Relaxed point defects in SiCAlN (Pmn21)

Each is one defect in a periodic cell, named by the atoms that it adds and removes. Nearby atoms may have rearranged, and its site needn't be the most stable one. Unless it was free, the lattice is the bulk crystal's, which may come from another functional.

One interstitial Cu atom (Al16C16CuN16Si16, charge +3, atomic moments summing to 1.3 μB), relaxed in r2SCAN:
65
Lattice="-6.1735 5.3465 5.0368 -6.1735 5.3465 -5.0368 -6.1735 -5.3465 5.0368" pbc="T T T"
Si -7.618 4.803 -2.615
Si -9.245 5.955 -1.113
C -10.791 4.932 -0.711
C -7.7 4.932 -0.711
N -9.245 7.619 -0.739
N -9.245 2.142 -0.559
N -6.14 2.145 -0.569
N -3.072 2.191 -0.444
Si -12.314 0.431 -0.018
Si -9.245 0.409 -0.03
Si -6.176 0.432 -0.018
Si -3.071 0.46 0
Al -10.821 3.018 0.024
Al -7.67 3.018 0.025
Al -4.649 3.141 0.028
Al -10.785 8.466 0.026
Cu -9.245 4.802 0.687
C -12.321 0.371 1.847
C -9.245 0.37 1.833
C -6.169 0.371 1.847
C -12.314 5.721 1.846
N -13.812 3.209 1.925
N -4.678 3.208 1.925
C -3.072 0.388 1.984
N -10.788 3.156 1.98
N -7.702 3.155 1.98
N -13.871 8.467 1.951
N -10.775 8.515 1.96
C -9.245 5.75 2.278
Si -4.698 -0.544 2.422
Al -3.071 2.451 2.358
Si -10.774 -0.446 2.488
Si -7.716 -0.447 2.488
Si -13.865 4.918 2.496
Al -12.303 7.551 2.546
Al -12.339 2.207 2.565
Al -9.245 2.187 2.574
Al -6.15 2.207 2.565
Si -10.873 4.852 2.59
Si -7.616 4.851 2.59
Al -15.419 7.527 2.555
Al -9.246 7.648 2.645
C -10.8 -0.384 4.351
C -7.69 -0.384 4.351
C -16.97 4.958 4.356
C -13.866 4.958 4.356
N -6.177 -3.202 4.468
N -9.245 2.144 4.487
N -12.35 2.154 4.485
N -6.141 2.155 4.486
C -10.789 4.939 4.452
C -7.701 4.939 4.451
Si -9.245 0.421 5.015
Si -12.328 0.45 5.025
Si -6.162 0.45 5.025
Al -7.667 -2.206 5.064
Al -13.879 3.119 5.063
Al -10.788 3.058 5.073
Al -7.703 3.058 5.073
C -12.349 0.374 6.882
C -9.245 0.354 6.874
N -10.793 3.12 6.988
N -13.889 3.168 6.997
Si -10.798 -0.429 7.533
Al -12.362 2.204 7.582

One interstitial Cu atom (Al16C16CuN16Si16, charge -1), loosely relaxed in r2SCAN:
65
Lattice="-6.1735 5.3465 5.0368 -6.1735 5.3465 -5.0368 -6.1735 -5.3465 5.0368" pbc="T T T"
Si -7.714 4.902 -2.529
Al -9.243 7.567 -2.467
N -9.359 2.198 -0.663
N -6.073 2.199 -0.664
C -7.716 4.937 -0.658
C -10.794 4.967 -0.648
N -3.078 2.174 -0.536
N -9.255 7.507 -0.539
Si -12.337 0.445 -0.004
Si -3.095 0.445 -0.002
Si -9.214 0.486 -0.045
Si -6.216 0.487 -0.045
Al -7.716 3.032 -0.002
Al -10.814 3.12 0.031
Al -4.618 3.12 0.032
Si -12.333 5.78 -0.005
Si -9.251 5.774 -0.001
Al -10.772 8.493 0.057
Cu -7.716 1.316 1.474
C -12.35 5.718 1.842
C -9.324 0.321 1.883
C -6.108 0.321 1.882
C -12.349 0.38 1.864
C -3.081 0.379 1.866
C -9.262 5.741 1.861
N -13.889 3.148 1.956
N -10.831 3.187 1.971
N -4.6 3.187 1.971
N -13.889 8.525 1.957
N -10.792 8.538 1.953
N -7.716 3.275 2.077
Si -10.828 -0.449 2.527
Si -4.604 -0.449 2.526
Si -13.889 4.887 2.485
Si -10.806 4.929 2.505
Si -7.715 4.968 2.542
Al -12.328 7.573 2.512
Si -7.716 -0.56 2.593
Al -12.361 2.22 2.569
Al -9.286 7.564 2.578
Al -9.347 2.299 2.659
Al -6.085 2.299 2.659
C -13.888 4.904 4.315
C -10.81 -0.38 4.39
C -7.715 -0.4 4.414
C -16.976 4.972 4.359
C -10.802 4.972 4.358
C -7.716 4.997 4.405
N -6.179 -3.173 4.501
N -12.349 2.162 4.497
N -9.274 2.18 4.538
N -6.157 2.18 4.538
Si -12.354 0.428 5.034
Si -9.272 0.433 5.032
Al -7.716 -2.256 5.1
Al -13.889 3.113 5.079
Al -10.833 3.146 5.094
Al -7.715 3.142 5.08
C -12.342 0.396 6.896
C -9.255 0.37 6.879
N -13.889 3.126 7.023
N -10.812 3.191 6.991
Si -10.799 -0.418 7.542
Al -9.277 2.225 7.549
Al -12.319 2.218 7.614

One interstitial Cu atom (Al16C16CuN16Si16, atomic moments summing to 0.4 μB), relaxed in r2SCAN:
65
Lattice="-6.1735 5.3465 5.0368 -6.1735 5.3465 -5.0368 -6.1735 -5.3465 5.0368" pbc="T T T"
Si -7.715 4.91 -2.553
Al -9.244 7.569 -2.484
C -10.796 4.966 -0.67
C -7.716 4.969 -0.687
N -9.321 2.185 -0.634
N -6.111 2.185 -0.634
N -3.081 2.168 -0.554
N -9.259 7.514 -0.556
Si -9.265 0.444 -0.077
Si -6.167 0.445 -0.077
Si -3.086 0.44 -0.025
Al -10.812 3.118 0.019
Al -7.716 3.108 -0.041
Al -4.62 3.117 0.019
Si -9.256 5.784 -0.024
Al -10.78 8.48 0.049
Cu -7.717 1.332 1.434
C -12.349 0.382 1.841
C -3.082 0.381 1.842
C -12.35 5.722 1.833
C -9.263 5.734 1.838
C -9.316 0.331 1.856
C -6.116 0.331 1.855
N -13.889 3.158 1.951
N -10.832 3.186 1.953
N -7.716 3.247 2.02
N -4.6 3.185 1.953
N -13.889 8.526 1.955
N -10.796 8.531 1.952
Si -10.83 -0.448 2.506
Si -4.602 -0.448 2.506
Si -13.889 4.891 2.473
Si -10.806 4.92 2.48
Si -7.716 4.951 2.507
Al -12.336 7.573 2.514
Si -7.716 -0.562 2.568
Al -12.361 2.223 2.553
Al -9.358 2.294 2.648
Al -6.074 2.294 2.647
Al -9.28 7.56 2.56
C -13.89 4.928 4.322
C -16.991 4.958 4.338
C -10.788 4.958 4.338
C -10.809 -0.381 4.367
C -7.716 -0.402 4.391
C -7.716 4.98 4.371
N -6.177 -3.178 4.482
N -12.346 2.168 4.48
N -9.271 2.175 4.522
N -6.161 2.175 4.522
Si -6.172 -4.906 5.012
Si -12.349 0.438 5.012
Si -9.269 0.429 5.018
Si -6.163 0.43 5.018
Al -7.716 -2.255 5.085
Al -13.89 3.111 5.064
Al -10.825 3.134 5.086
Al -7.716 3.134 5.074
C -12.342 0.388 6.874
C -9.255 0.375 6.871
N -13.889 3.127 7.004
N -10.809 3.185 6.989
Si -10.8 -0.427 7.517
Al -12.326 2.213 7.596
Al -9.269 2.227 7.551

One interstitial Cu atom (Al16C16CuN16Si16, charge +2, atomic moments summing to 0.6 μB), loosely relaxed in r2SCAN:
65
Lattice="-6.1735 5.3465 5.0368 -6.1735 5.3465 -5.0368 -6.1735 -5.3465 5.0368" pbc="T T T"
Si -7.605 4.818 -2.601
Si -9.245 5.914 -1.053
C -10.818 4.936 -0.72
C -7.672 4.937 -0.719
N -9.245 7.601 -0.726
N -9.245 2.142 -0.565
N -6.143 2.145 -0.573
N -3.072 2.189 -0.45
Si -12.309 0.428 -0.013
Si -9.245 0.413 -0.031
Si -6.181 0.428 -0.014
Si -3.071 0.451 -0.004
Al -10.822 3.033 0.019
Al -7.669 3.034 0.02
Al -4.647 3.139 0.023
Al -10.784 8.459 0.022
Cu -9.246 4.727 0.699
C -12.308 0.381 1.84
C -9.245 0.374 1.832
C -6.182 0.381 1.84
C -12.319 5.717 1.845
N -13.819 3.203 1.925
N -4.671 3.203 1.924
C -3.071 0.382 1.995
N -10.79 3.164 1.985
N -7.7 3.164 1.985
N -13.868 8.474 1.952
N -10.774 8.517 1.956
C -9.245 5.754 2.274
Si -4.711 -0.529 2.435
Al -3.072 2.423 2.374
Si -10.772 -0.442 2.489
Si -7.718 -0.443 2.489
Si -13.865 4.918 2.49
Al -15.419 7.535 2.549
Al -12.304 7.55 2.54
Al -12.335 2.212 2.564
Al -9.245 2.198 2.57
Al -6.155 2.213 2.564
Si -10.851 4.883 2.588
Si -7.639 4.883 2.588
Al -9.245 7.637 2.637
C -10.79 -0.383 4.351
C -7.7 -0.383 4.351
C -16.965 4.955 4.354
C -13.872 4.955 4.354
N -6.174 -3.202 4.464
N -12.347 2.154 4.484
N -9.245 2.15 4.486
N -6.143 2.154 4.484
C -10.799 4.941 4.46
C -7.691 4.94 4.46
Si -12.322 0.438 5.014
Si -9.245 0.422 5.011
Si -6.168 0.437 5.014
Al -7.67 -2.208 5.06
Al -13.879 3.112 5.058
Al -10.791 3.066 5.073
Al -7.7 3.066 5.073
C -12.344 0.371 6.881
C -9.245 0.356 6.875
N -10.796 3.128 6.988
N -13.89 3.17 6.993
Si -10.798 -0.429 7.527
Al -12.36 2.203 7.577

One interstitial Cu atom (Al40C40CuN40Si40, charge +1), relaxed in r2SCAN:
161
Lattice="12.3471 0 0 6.1735 5.3465 -10.0735 6.1735 10.693 5.0368" pbc="T T T"
C 6.172 5.723 -8.228
C 9.258 5.716 -8.229
C 12.349 5.716 -8.229
C 15.435 5.723 -8.228
N 10.803 8.471 -8.102
N 13.897 8.516 -8.102
N 16.976 8.518 -8.105
N 20.056 8.516 -8.102
Si 7.714 4.904 -7.574
Si 10.804 4.902 -7.578
Si 13.893 4.904 -7.574
Si 16.977 4.904 -7.575
Si 13.921 10.239 -7.565
Si 16.977 10.247 -7.576
Si 20.033 10.239 -7.564
Al 9.242 7.547 -7.51
Al 12.365 7.547 -7.51
Al 15.44 7.565 -7.512
Al 18.514 7.565 -7.512
Si 10.803 10.129 -7.508
C 7.716 4.967 -5.71
C 10.804 4.966 -5.713
C 13.892 4.967 -5.71
C 16.978 4.964 -5.709
C 10.804 10.295 -5.68
C 13.894 10.309 -5.705
C 16.977 10.314 -5.709
C 20.061 10.309 -5.705
N 9.26 7.514 -5.586
N 12.347 7.514 -5.586
N 15.435 7.518 -5.583
N 18.519 7.518 -5.583
N 15.433 12.867 -5.587
N 18.521 12.867 -5.587
N 12.357 12.867 -5.549
N 21.597 12.867 -5.549
Si 6.174 5.784 -5.064
Si 9.261 5.78 -5.061
Si 12.347 5.78 -5.061
Si 15.434 5.784 -5.064
Si 15.436 11.135 -5.058
Si 18.519 11.135 -5.058
Al 4.63 3.116 -5.002
Al 7.714 3.121 -5.002
Al 10.804 3.124 -4.995
Al 13.894 3.121 -5.002
Al 10.804 8.442 -4.975
Al 7.717 8.461 -4.997
Al 13.889 8.461 -4.997
Al 16.977 8.468 -5
Si 9.252 11.123 -5.042
Si 12.355 11.123 -5.042
Al 10.803 13.823 -4.977
Al 13.908 13.823 -4.968
Al 16.977 13.814 -4.993
Al 20.046 13.823 -4.967
C 6.175 5.725 -3.194
C 9.262 5.728 -3.195
C 12.345 5.728 -3.195
C 15.432 5.725 -3.194
C 9.26 11.068 -3.184
C 12.347 11.068 -3.184
C 15.43 11.078 -3.195
C 18.524 11.078 -3.195
N 4.63 3.176 -3.075
N 7.717 3.173 -3.076
N 10.804 3.178 -3.068
N 13.891 3.173 -3.076
N 7.721 8.521 -3.073
N 10.804 8.514 -3.058
N 13.886 8.522 -3.073
N 16.977 8.527 -3.066
N 10.803 13.865 -3.061
N 13.89 13.865 -3.056
N 16.976 13.863 -3.067
N 20.063 13.865 -3.056
Si 4.631 4.902 -2.56
Si 7.725 4.901 -2.561
Si 13.883 4.9 -2.562
Si 16.977 10.271 -2.56
Al 3.089 2.232 -2.482
Al 6.173 2.232 -2.482
Al 9.261 2.235 -2.479
Al 12.348 2.235 -2.479
Si 10.804 4.908 -2.543
Al 6.181 7.574 -2.505
Al 9.26 7.569 -2.476
Al 12.349 7.569 -2.476
Al 15.427 7.574 -2.505
Si 10.804 10.248 -2.536
Si 13.892 10.252 -2.539
Si 20.063 10.252 -2.539
Al 12.346 12.916 -2.474
Al 15.434 12.921 -2.474
Al 18.519 12.921 -2.474
Al 21.607 12.916 -2.474
C 7.75 4.944 -0.694
C 13.859 4.944 -0.694
C 4.631 4.952 -0.684
C 10.804 4.964 -0.675
C 7.716 10.316 -0.671
C 10.804 10.313 -0.671
C 13.893 10.316 -0.671
C 16.978 10.365 -0.695
N 3.084 2.171 -0.55
N 6.177 2.171 -0.55
N 9.263 2.169 -0.551
N 12.345 2.169 -0.551
N 6.186 7.519 -0.573
N 15.422 7.518 -0.573
N 9.261 12.864 -0.552
N 12.347 12.864 -0.552
N 9.262 7.515 -0.548
N 12.346 7.515 -0.548
N 15.432 12.874 -0.55
N 18.522 12.874 -0.55
Si 6.229 5.748 -0.088
Si 15.379 5.747 -0.089
Al 16.978 8.553 -0.067
Si 3.088 0.437 -0.022
Si 6.174 0.437 -0.022
Si 9.261 0.44 -0.021
Si 12.348 0.44 -0.021
Al 4.631 3.102 0.035
Al 7.724 3.105 0.043
Al 10.804 3.117 0.04
Al 13.884 3.105 0.043
Si 9.273 5.785 -0.022
Si 12.335 5.785 -0.022
Al 7.727 8.472 0.034
Al 10.804 8.468 0.039
Al 13.881 8.472 0.034
Si 9.262 11.136 -0.02
Si 12.346 11.136 -0.02
Si 15.426 11.151 -0.022
Si 18.529 11.151 -0.022
Cu 4.63 6.689 1.368
C 9.266 5.725 1.846
C 12.34 5.725 1.846
C 9.264 11.082 1.847
C 12.343 11.082 1.847
C 15.43 11.083 1.845
C 18.524 11.083 1.845
C 6.22 5.684 1.852
C 15.386 5.683 1.853
N 7.746 8.538 1.964
N 10.803 8.526 1.966
N 13.86 8.538 1.964
N 16.976 8.567 1.982
Si 7.726 10.274 2.497
Si 10.804 10.258 2.496
Si 13.881 10.274 2.497
Si 16.977 10.288 2.501
Al 9.278 7.574 2.56
Al 12.328 7.574 2.56
Al 6.277 7.636 2.652
Al 15.329 7.636 2.652
C 7.717 10.311 4.364
C 10.805 10.312 4.364
C 13.892 10.311 4.364
C 16.978 10.313 4.365
